Relaxed point defects in NaZr5N7 (Cmcm)

Each is one defect in a periodic cell, named by the atoms that it adds and removes. Nearby atoms may have rearranged, and its site needn't be the most stable one. Unless it was free, the lattice is the bulk crystal's, which may come from another functional.

Zr in place of one N atom (N69Na10Zr51, charge +6, atomic moments summing to 0.7 μB), loosely relaxed in r2SCAN:
130
Lattice="-8.0423 -5.3624 0 8.0423 -5.3624 0 0 0 19.7958" pbc="T T T"
Zr 4.46 -5.252 0.013
N -0.35 -3.815 0.531
N 2.85 -3.839 0.607
N -1.927 -9.15 0.652
N -3.544 -3.877 0.702
N 1.214 -9.209 0.776
Zr -0.386 -7.677 1.255
Zr 1.303 -2.541 1.336
Zr -2.02 -2.448 1.295
Zr -3.565 -7.884 1.602
Zr 2.815 -7.772 1.568
N 4.441 -6.374 1.917
N -5.119 -6.286 2
N -1.925 -6.333 1.953
N 1.181 -6.323 2.013
N -0.299 -0.994 2.048
Zr -6.531 -5.103 2.984
Zr -3.515 -4.882 3.004
N -1.894 -3.32 3.228
N -5.162 -3.594 3.263
N 4.142 -3.609 3.259
N 0.956 -3.467 3.292
Zr -0.631 -5.137 3.359
Zr 2.31 -5.032 3.424
Zr 5.182 -5.31 3.64
Zr -0.417 -1.954 3.843
N -2.639 -5.64 4.701
N -6.532 -5.977 4.815
N 3.613 -5.884 4.845
N 0.576 -5.825 4.822
Na -4.553 -7.563 4.991
N 6.59 -5.981 5.038
Na 2.003 -7.729 5.184
Na -1.312 -7.653 5.298
Na -3.089 -2.483 5.263
Na 0.593 -2.337 5.985
N 0.326 -9.069 6.595
N -4.5 -3.776 6.613
N -1.207 -3.715 6.607
N 5.173 -3.713 6.597
Zr -6.135 -5.087 6.664
Zr -2.829 -5.072 6.665
Zr 0.391 -5.133 6.745
N 2.003 -3.784 6.714
Zr 3.596 -5.084 6.769
Zr 6.769 -5.058 6.84
N -4.501 -6.5 7.828
N -1.271 -6.489 7.804
N 1.944 -6.507 7.853
N 5.144 -6.49 7.882
N 0.336 -1.124 7.902
Zr -2.886 -7.9 8.309
Zr 0.34 -7.935 8.326
Zr 3.535 -7.943 8.318
Zr -1.295 -2.577 8.372
Zr 1.991 -2.569 8.432
N -1.283 -9.351 9.186
N 1.928 -9.34 9.203
N -2.886 -3.974 9.2
N 0.322 -3.981 9.247
N 3.554 -3.976 9.23
Zr -7.723 -5.407 9.897
Zr -4.498 -5.391 9.875
Zr -1.288 -5.4 9.891
Zr 1.922 -5.415 9.909
Zr 5.135 -5.402 9.904
N -2.899 -6.835 10.439
N 0.31 -6.836 10.453
N 3.528 -6.841 10.462
N -1.294 -1.477 10.466
N 1.937 -1.473 10.464
Zr -1.303 -8.223 11.45
Zr 1.914 -8.229 11.455
Zr -2.916 -2.857 11.463
Zr 0.3 -2.871 11.47
Zr 3.53 -2.86 11.468
N 0.297 -9.666 11.824
N -4.526 -4.31 11.811
N -1.314 -4.314 11.816
N 1.911 -4.311 11.825
N 5.128 -4.304 11.827
Zr 0.266 -5.673 13.043
N -4.534 -7.02 13.084
N -1.327 -7.031 13.074
N 1.893 -7.03 13.079
N 5.11 -7.022 13.084
Zr -6.163 -5.663 13.056
Zr -2.946 -5.658 13.056
Zr 3.48 -5.663 13.059
Zr 6.703 -5.658 13.061
N 0.288 -1.655 13.082
Na -3.227 -8.335 14.825
Na -0.012 -8.335 14.82
Na 3.203 -8.333 14.821
N -6.445 -4.752 14.804
N -3.234 -4.76 14.804
N -0.028 -4.752 14.778
N 3.203 -4.759 14.806
N 6.429 -4.758 14.814
Na -1.64 -2.96 14.84
Na 1.584 -2.969 14.836
N 1.296 -6.954 16.544
N -5.14 -6.939 16.541
N 4.53 -6.949 16.54
N -0.296 -1.577 16.538
N -1.909 -6.949 16.553
Zr -6.729 -5.574 16.597
Zr -3.502 -5.581 16.6
Zr -0.292 -5.574 16.556
Zr 2.931 -5.578 16.592
Zr 6.156 -5.58 16.608
N -0.315 -9.6 17.843
N -5.149 -4.213 17.84
N -1.931 -4.225 17.784
N 1.285 -4.236 17.781
N 4.502 -4.222 17.813
Zr -1.968 -8.121 18.188
Zr 1.296 -8.089 18.184
Zr -0.33 -2.751 18.175
Zr -3.573 -2.703 18.185
Zr 2.904 -2.741 18.172
N -3.572 -6.729 19.138
N -0.338 -6.773 19.194
N 2.876 -6.765 19.159
N -1.935 -1.354 19.162
N 1.278 -1.375 19.193
Zr -5.136 -5.309 19.716
Zr -1.951 -5.243 19.702
Zr 1.292 -5.238 19.716
Zr 7.68 -5.23 19.784

Zr in place of one Na atom (N70Na9Zr51, charge +3), loosely relaxed in r2SCAN:
130
Lattice="-8.0423 -5.3624 0 8.0423 -5.3624 0 0 0 19.7958" pbc="T T T"
Zr -4.825 -5.367 0.029
Zr -1.606 -5.369 0.022
Zr 1.606 -5.369 0.021
Zr 4.823 -5.367 0.029
Zr -0.001 -0.004 0.008
N -1.606 -9.312 0.711
N 1.607 -9.311 0.709
N -3.198 -3.934 0.72
N 0.001 -3.939 0.686
N 3.199 -3.933 0.719
Zr -3.216 -7.873 1.621
Zr -0.001 -7.909 1.61
Zr 3.216 -7.874 1.62
Zr -1.61 -2.525 1.596
Zr 1.608 -2.523 1.597
N -4.828 -6.443 2.029
N -1.605 -6.431 2.028
N 1.605 -6.432 2.028
N 4.827 -6.443 2.028
N -0.002 -1.1 2.063
Zr -6.426 -5.069 3.167
Zr 0 -5.1 3.166
Zr 6.426 -5.068 3.167
Zr -3.191 -5.015 3.189
Zr 3.191 -5.016 3.191
N -0.001 -9.101 3.284
N -4.844 -3.708 3.287
N 4.841 -3.708 3.288
N -1.515 -3.595 3.38
N 1.513 -3.596 3.379
Na -1.612 -7.664 4.949
Na 1.607 -7.664 4.948
N -6.603 -6.134 4.947
N 6.597 -6.133 4.947
N -3.245 -5.88 4.946
N -0.001 -5.928 4.946
N 3.24 -5.882 4.947
Na -3.323 -2.32 4.943
Zr -0.007 -2.316 4.948
Na 3.312 -2.316 4.946
N -1.512 -3.595 6.513
N 1.514 -3.597 6.515
N 0.001 -9.103 6.61
N -4.841 -3.709 6.606
N 4.842 -3.708 6.606
Zr -6.423 -5.069 6.726
Zr 0.001 -5.103 6.728
Zr 6.426 -5.068 6.727
Zr -3.188 -5.016 6.704
Zr 3.191 -5.016 6.703
N 0.001 -1.105 7.821
N -4.823 -6.444 7.863
N -1.602 -6.433 7.866
N 1.606 -6.433 7.866
N 4.827 -6.444 7.865
Zr -3.214 -7.875 8.273
Zr 0.003 -7.91 8.283
Zr 3.218 -7.875 8.273
Zr -1.606 -2.524 8.298
Zr 1.612 -2.523 8.297
N -1.602 -9.312 9.186
N 1.607 -9.313 9.186
N -3.197 -3.935 9.174
N 0.002 -3.938 9.207
N 3.201 -3.935 9.174
Zr -4.823 -5.367 9.863
Zr -1.605 -5.369 9.872
Zr 1.609 -5.369 9.872
Zr 4.827 -5.367 9.863
Zr 0.002 -0.002 9.89
N -3.216 -6.804 10.448
N 3.218 -6.803 10.448
N -1.605 -1.431 10.448
N 1.607 -1.431 10.448
N 0.001 -6.805 10.451
Zr -1.612 -8.189 11.441
Zr 1.613 -8.189 11.441
Zr -3.216 -2.83 11.443
Zr 0.001 -2.836 11.45
Zr 3.218 -2.83 11.443
N 0.002 -9.642 11.813
N -4.819 -4.273 11.815
N -1.607 -4.273 11.827
N 1.612 -4.273 11.826
N 4.824 -4.272 11.815
N -4.824 -7.018 13.084
N -1.606 -7.023 13.086
N 1.613 -7.023 13.086
N 4.831 -7.019 13.084
Zr -6.431 -5.651 13.062
Zr -3.214 -5.651 13.059
Zr 0.002 -5.654 13.061
Zr 3.219 -5.651 13.06
Zr 6.436 -5.651 13.062
N 0.003 -1.655 13.089
Na -3.215 -8.4 14.843
Na 0.002 -8.403 14.845
Na 3.221 -8.399 14.843
N -6.43 -4.825 14.845
N -3.215 -4.83 14.844
N 0.003 -4.832 14.844
N 3.222 -4.83 14.845
N 6.436 -4.826 14.845
Na -1.605 -3.042 14.844
Na 1.61 -3.042 14.844
N -4.826 -7.018 16.605
N -1.608 -7.022 16.604
N 1.611 -7.022 16.604
N 4.829 -7.018 16.605
Zr -6.433 -5.651 16.628
Zr -3.216 -5.65 16.629
Zr 0.001 -5.653 16.627
Zr 3.217 -5.651 16.629
Zr 6.434 -5.65 16.628
N 0.001 -1.655 16.6
N 0.001 -9.639 17.875
N -4.821 -4.272 17.875
N -1.609 -4.273 17.863
N 1.61 -4.273 17.863
N 4.821 -4.271 17.875
Zr -1.612 -8.19 18.248
Zr 1.61 -8.189 18.248
Zr -3.218 -2.829 18.246
Zr -0.001 -2.836 18.239
Zr 3.216 -2.828 18.246
N -3.218 -6.802 19.242
N -0.001 -6.804 19.239
N 3.216 -6.802 19.242
N -1.607 -1.43 19.241
N 1.605 -1.43 19.242
